Relaxed structures: Pm-3m ScPt3(111) on Fm-3m Cu(111)

3 cells of ScPt3(111) on 16 of Cu(111), with [11-2] along [10-1]; the film is strained by +3.7% and +3.7% in the plane and −2.5% along its normal. The learned potential PET-MAD placed the film on the substrate, for up to three pairs of terminations. DFT then relaxed up to 6 Å on each side of the interface, with the rest of the substrate held and the rest of the film rigid, and the same atoms of each slab alone.

The interface (96 Cu, 54 Pt and 18 Sc atoms), relaxed in r2SCAN+rVV10:
168
Lattice="10.0957 0 0 -5.0479 8.7432 0 0 0 38.4" pbc="T T F"
Cu 1.262 0.724 7.401
Cu 3.787 0.724 7.401
Cu 6.31 0.724 7.401
Cu 8.834 0.724 7.401
Cu 0.001 2.909 7.401
Cu 2.524 2.909 7.401
Cu 5.048 2.909 7.401
Cu 7.572 2.909 7.401
Cu -1.261 5.095 7.401
Cu 1.262 5.095 7.401
Cu 3.786 5.095 7.401
Cu 6.31 5.095 7.401
Cu -2.523 7.281 7.401
Cu 0.001 7.281 7.401
Cu 2.525 7.281 7.401
Cu 5.048 7.281 7.401
Cu 0 1.452 9.429
Cu 2.524 1.452 9.429
Cu 5.048 1.452 9.429
Cu 7.572 1.452 9.429
Cu -1.262 3.638 9.429
Cu 1.262 3.638 9.429
Cu 3.786 3.638 9.429
Cu 6.31 3.638 9.429
Cu -2.524 5.824 9.429
Cu 0 5.824 9.429
Cu 2.524 5.824 9.429
Cu 5.048 5.824 9.429
Cu -3.786 8.009 9.429
Cu -1.262 8.009 9.429
Cu 1.262 8.009 9.429
Cu 3.786 8.009 9.429
Cu 0.005 0.002 11.461
Cu 2.529 0.002 11.461
Cu 5.053 0.002 11.461
Cu 7.577 0.002 11.461
Cu -1.257 2.188 11.461
Cu 1.267 2.188 11.461
Cu 3.791 2.188 11.461
Cu 6.315 2.188 11.461
Cu -2.519 4.374 11.461
Cu 0.005 4.374 11.461
Cu 2.529 4.374 11.461
Cu 5.053 4.374 11.461
Cu -3.781 6.559 11.461
Cu -1.257 6.559 11.461
Cu 1.267 6.559 11.461
Cu 3.791 6.559 11.461
Cu 1.28 0.729 13.514
Cu 3.798 0.726 13.516
Cu 6.332 0.724 13.515
Cu 8.846 0.729 13.52
Cu 0.021 2.906 13.494
Cu 2.541 2.907 13.518
Cu 5.054 2.91 13.492
Cu 7.589 2.908 13.505
Cu -1.246 5.1 13.509
Cu 1.273 5.102 13.516
Cu 3.804 5.101 13.516
Cu 6.322 5.097 13.507
Cu -2.507 7.29 13.492
Cu 0.015 7.278 13.516
Cu 2.538 7.285 13.497
Cu 5.057 7.278 13.513
Cu 5.085 1.457 15.549
Cu -1.198 3.617 15.53
Cu 6.313 3.609 15.526
Cu -2.496 5.854 15.533
Cu -3.754 7.992 15.548
Cu 2.559 1.441 15.611
Cu 0.033 1.458 15.562
Cu 7.601 1.457 15.605
Cu 1.283 3.632 15.552
Cu 3.825 3.63 15.563
Cu 0.021 5.807 15.606
Cu 2.56 5.84 15.557
Cu 5.093 5.81 15.606
Cu -1.24 7.992 15.561
Cu 1.304 7.991 15.559
Cu 3.799 7.997 15.563
Cu -2.501 4.361 17.403
Cu 5.062 0.007 17.496
Cu 2.543 4.375 17.496
Cu -5.013 8.738 17.497
Cu -2.512 8.708 17.648
Cu -1.247 2.2 17.668
Cu 1.294 2.196 17.654
Cu 3.832 2.176 17.65
Cu 6.356 2.192 17.713
Cu 0.005 4.352 17.716
Cu 5.104 4.354 17.669
Cu -3.75 6.525 17.719
Cu -1.246 6.518 17.676
Cu 1.284 6.538 17.652
Cu 3.835 6.559 17.659
Cu 2.528 8.733 17.654
Pt 7.638 1.388 19.863
Pt 0.045 2.822 19.86
Pt 5.051 2.883 19.858
Pt 2.554 4.317 19.935
Pt 0.058 5.823 19.863
Pt 5.036 5.771 19.866
Pt -2.46 7.283 19.86
Pt -5.003 8.681 19.936
Pt 0.05 8.685 19.933
Sc 2.566 1.414 20.044
Sc -2.48 4.326 19.992
Sc 2.564 7.241 20.052
Sc 5.928 1.412 22.095
Pt -1.648 2.865 22.123
Sc 0.865 4.316 22.097
Pt 5.928 4.318 22.122
Pt -1.644 5.785 22.125
Sc -4.166 7.22 22.101
Pt 0.86 1.416 22.155
Pt 3.422 2.871 22.159
Pt 3.418 5.763 22.158
Pt 0.862 7.221 22.161
Pt -1.647 8.674 22.156
Pt 3.402 8.715 22.159
Sc -0.806 1.403 24.364
Pt 4.242 1.403 24.364
Pt 1.718 2.861 24.364
Pt 6.766 2.861 24.364
Pt -0.806 4.318 24.364
Sc 4.242 4.318 24.364
Pt -3.33 5.775 24.364
Pt 1.718 5.775 24.364
Sc -0.806 7.232 24.364
Pt 4.242 7.232 24.364
Pt -3.33 8.69 24.364
Pt 1.718 8.69 24.364
Sc 2.559 1.403 26.6
Pt 7.607 1.403 26.6
Pt 0.035 2.861 26.6
Pt 5.083 2.861 26.6
Sc -2.489 4.318 26.6
Pt 2.559 4.318 26.6
Pt 0.035 5.775 26.6
Pt 5.083 5.775 26.6
Pt -2.489 7.232 26.6
Sc 2.559 7.232 26.6
Pt -5.013 8.69 26.6
Pt 0.035 8.69 26.6
Pt 0.871 1.404 28.819
Sc 5.921 1.404 28.843
Pt -1.645 2.856 28.819
Pt 3.404 2.866 28.818
Sc 0.873 4.318 28.843
Pt 5.919 4.319 28.819
Pt -1.644 5.781 28.818
Pt 3.403 5.77 28.819
Sc -4.175 7.232 28.843
Pt 0.871 7.233 28.819
Pt -1.644 8.685 28.819
Pt 3.404 8.695 28.818
Sc -0.807 1.406 31.032
Pt 4.302 1.406 31.019
Pt 6.737 2.81 31.019
Pt 1.69 2.912 31.017
Pt -0.746 4.321 31.019
Sc 4.241 4.321 31.032
Pt 1.689 5.724 31.019
Pt -3.358 5.826 31.017
Sc -0.807 7.235 31.032
Pt 4.302 7.235 31.019
Pt -3.359 8.639 31.019
Pt 1.69 8.741 31.017

The strained slab of Pm-3m ScPt3(111) alone (54 Pt and 18 Sc atoms), relaxed in r2SCAN+rVV10:
72
Lattice="10.0957 0 0 -5.0479 8.7432 0 0 0 25.6" pbc="T T F"
Sc 2.554 1.419 7.262
Pt 7.551 1.417 7.285
Pt 5.103 2.83 7.284
Pt 0.04 2.891 7.274
Sc -2.494 4.333 7.262
Pt 2.503 4.331 7.285
Pt 0.055 5.745 7.284
Pt 5.088 5.805 7.274
Pt -2.545 7.246 7.285
Sc 2.554 7.247 7.262
Pt -4.993 8.659 7.284
Pt 0.04 8.72 7.274
Sc 5.916 1.41 9.432
Sc 0.868 4.325 9.432
Sc -4.18 7.239 9.432
Pt 0.873 1.415 9.467
Pt -1.655 2.875 9.467
Pt 3.393 2.87 9.47
Pt 5.921 4.33 9.467
Pt -1.655 5.784 9.47
Pt 3.393 5.789 9.467
Pt 0.873 7.244 9.467
Pt -1.655 8.704 9.467
Pt 3.393 8.699 9.47
Sc -0.814 1.411 11.682
Pt 4.234 1.411 11.682
Pt 1.71 2.869 11.682
Pt 6.758 2.869 11.682
Pt -0.814 4.326 11.682
Sc 4.234 4.326 11.682
Pt -3.338 5.783 11.682
Pt 1.71 5.783 11.682
Sc -0.814 7.24 11.682
Pt 4.234 7.24 11.682
Pt -3.338 8.697 11.682
Pt 1.71 8.697 11.682
Sc 2.551 1.411 13.918
Pt 7.599 1.411 13.918
Pt 0.027 2.869 13.918
Pt 5.075 2.869 13.918
Sc -2.497 4.326 13.918
Pt 2.551 4.326 13.918
Pt 0.027 5.783 13.918
Pt 5.075 5.783 13.918
Pt -2.497 7.24 13.918
Sc 2.551 7.24 13.918
Pt -5.021 8.697 13.918
Pt 0.027 8.697 13.918
Pt 0.863 1.412 16.137
Pt -1.652 2.864 16.137
Pt 3.396 2.874 16.136
Pt 5.911 4.327 16.137
Pt -1.652 5.789 16.136
Pt 3.395 5.778 16.137
Pt 0.863 7.241 16.137
Pt -1.652 8.693 16.137
Pt 3.396 8.703 16.136
Sc 5.913 1.411 16.161
Sc 0.865 4.326 16.161
Sc 5.913 7.24 16.161
Pt 6.73 0.005 18.335
Pt 4.294 1.414 18.337
Pt 6.729 2.818 18.337
Pt 1.682 2.92 18.335
Pt -0.754 4.328 18.337
Pt 1.681 5.732 18.337
Pt -3.366 5.834 18.335
Pt 4.294 7.243 18.337
Pt -3.367 8.647 18.337
Sc -0.815 1.414 18.35
Sc 4.233 4.329 18.35
Sc -0.815 7.243 18.35
